Relaxed point defects in Hf11N12 (P-1)

Each is one defect in a periodic cell, named by the atoms that it adds and removes. Nearby atoms may have rearranged, and its site needn't be the most stable one. Unless it was free, the lattice is the bulk crystal's, which may come from another functional.

One interstitial Si atom (Hf44N48Si), relaxed in r2SCAN with the lattice free:
93
Lattice="1.5995 -7.9414 6.7671 -7.9769 -1.5726 6.7767 0.0006 -3.2096 -13.5467" pbc="T T T"
N 0.065 -3.215 -11.78
N -1.545 -4.779 -9.057
Hf 0.051 -6.351 -8.989
Hf 0.054 -3.215 -8.926
N -0.004 -9.518 -6.756
Hf -1.601 -8 -6.776
N -3.111 -6.385 -6.775
N -0.046 -6.417 -6.802
Si -7.358 -4.781 -6.78
Hf -1.584 -4.782 -6.796
N -3.084 -3.147 -6.785
N -0.042 -3.13 -6.774
Hf 0.057 -9.548 -4.572
Hf -6.291 -6.357 -4.583
Hf -3.182 -6.327 -4.562
Hf 0.055 -6.332 -4.616
Hf -3.178 -3.205 -4.564
Hf 0.046 -3.203 -4.564
N -1.555 -11.139 -4.517
Hf -3.183 -9.547 -4.529
N -4.764 -7.959 -4.506
N -1.558 -7.943 -4.526
N -1.556 -4.774 -4.515
N -4.748 -4.783 -4.408
N 0.024 -6.372 -2.361
Hf -4.715 -11.166 -2.287
N -6.345 -9.552 -2.268
N 0.038 -9.549 -2.262
N -6.366 -6.37 -2.335
N -3.167 -6.385 -2.264
N -3.156 -3.207 -2.254
N 0.035 -3.186 -2.279
Hf -1.57 -11.165 -2.222
N -3.155 -9.557 -2.242
Hf -4.787 -7.951 -2.213
Hf -1.54 -7.955 -2.217
Hf -4.803 -4.839 -2.17
Hf -1.549 -4.805 -2.2
N -6.356 -3.193 -2.244
Hf -1.534 -1.576 -2.227
N -4.853 -11.19 -0.008
Hf -3.154 -9.693 -0.001
Hf -6.405 -9.476 -0.002
Hf 0.028 -9.414 -0.002
N -4.687 -8.057 -0.01
N -1.669 -8.026 -0.002
Hf -3.154 -6.384 0.008
N -4.692 -4.762 0.015
N -1.645 -4.743 0.001
Hf -6.33 -3.28 -0.005
Hf -0.026 -3.256 -0.015
Hf -3.193 -3.145 -0.009
N -1.609 -1.642 -0.014
N 0.031 -9.555 2.247
N -3.168 -9.546 2.232
Hf -4.788 -7.946 2.188
Hf -1.518 -7.93 2.213
Hf -4.793 -4.79 2.222
Hf -1.537 -4.811 2.201
N -6.361 -3.173 2.235
N -3.153 -3.188 2.246
Hf -4.763 -1.588 2.187
Hf -1.556 -1.584 2.196
Hf -4.724 -11.17 2.274
N -6.344 -9.537 2.264
N -3.17 -6.373 2.257
N 0.039 -6.361 2.34
N 0.041 -3.165 2.255
N -6.352 -6.354 2.353
N -4.75 -1.578 4.409
Hf -3.162 -9.563 4.505
Hf -6.387 -9.505 4.547
N -4.769 -7.938 4.5
N -1.566 -7.943 4.499
Hf -3.165 -6.338 4.516
N -4.769 -4.763 4.509
N -1.564 -4.745 4.507
Hf -6.319 -3.16 4.511
Hf -3.18 -3.112 4.541
Hf -6.402 -6.375 4.611
Hf 0.045 -6.358 4.61
N -3.182 -9.511 6.737
N -6.445 -3.109 6.745
N -6.277 -9.569 6.755
Hf -4.811 -7.923 6.782
Hf -1.53 -7.933 6.759
N -6.289 -6.256 6.792
N -3.19 -6.34 6.755
Hf -4.718 -4.639 6.769
Hf -6.372 -9.495 8.921
N -4.767 -7.927 9.017
Hf -6.403 -6.367 8.973
N -6.315 -9.514 11.765
